Relaxed structures: TiClF

In TiClF, every Ti atom was replaced by Zr or Sn. Each began in the structure of TiClF, and the atoms and the lattice relaxed within its symmetry.

TiClF (P63/mmc), spin-polarized, relaxed in PBEsol (VASP):
{"group": "P6_3/mmc", "cell": {"a": 4.11, "c": 7.868}, "sites": [["Cl", "2d", "1/3", "2/3", 0.75], ["F", "2a", 0, 0, 0], ["Ti", "2b", 0, 0, 0.25]]}

ZrClF (P63/mmc), unstable to distortion according to a learned potential, relaxed in LDA (Quantum ESPRESSO):
{"group": "P6_3/mmc", "cell": {"a": 4.234, "c": 8.303}, "sites": [["Cl", "2d", "1/3", "2/3", 0.75], ["F", "2a", 0, 0, 0], ["Zr", "2b", 0, 0, 0.25]]}

ZrClF (P63/mmc), unstable to distortion according to a learned potential, relaxed in PBEsol (VASP):
{"group": "P6_3/mmc", "cell": {"a": 4.278, "c": 8.399}, "sites": [["Cl", "2d", "1/3", "2/3", 0.75], ["F", "2a", 0, 0, 0], ["Zr", "2b", 0, 0, 0.25]]}

SnClF (P63/mmc), unstable to distortion according to a learned potential, relaxed in LDA (Quantum ESPRESSO):
{"group": "P6_3/mmc", "cell": {"a": 4.832, "c": 8.824}, "sites": [["Cl", "2d", "1/3", "2/3", 0.75], ["F", "2a", 0, 0, 0], ["Sn", "2b", 0, 0, 0.25]]}

SnClF (P63/mmc), unstable to distortion according to a learned potential, relaxed in PBEsol (VASP):
{"group": "P6_3/mmc", "cell": {"a": 4.906, "c": 8.944}, "sites": [["Cl", "2d", "1/3", "2/3", 0.75], ["F", "2a", 0, 0, 0], ["Sn", "2b", 0, 0, 0.25]]}

ZrClF (P63/mmc), held on the lattice of TiClF, relaxed in LDA (Quantum ESPRESSO):
{"group": "P6_3/mmc", "cell": {"a": 4.039, "c": 7.748}, "sites": [["Cl", "2d", "1/3", "2/3", 0.75], ["F", "2a", 0, 0, 0], ["Zr", "2b", 0, 0, 0.25]]}

ZrClF (P63/mmc), held on the lattice of TiClF, relaxed in PBEsol (VASP):
{"group": "P6_3/mmc", "cell": {"a": 4.11, "c": 7.868}, "sites": [["Cl", "2d", "1/3", "2/3", 0.75], ["F", "2a", 0, 0, 0], ["Zr", "2b", 0, 0, 0.25]]}
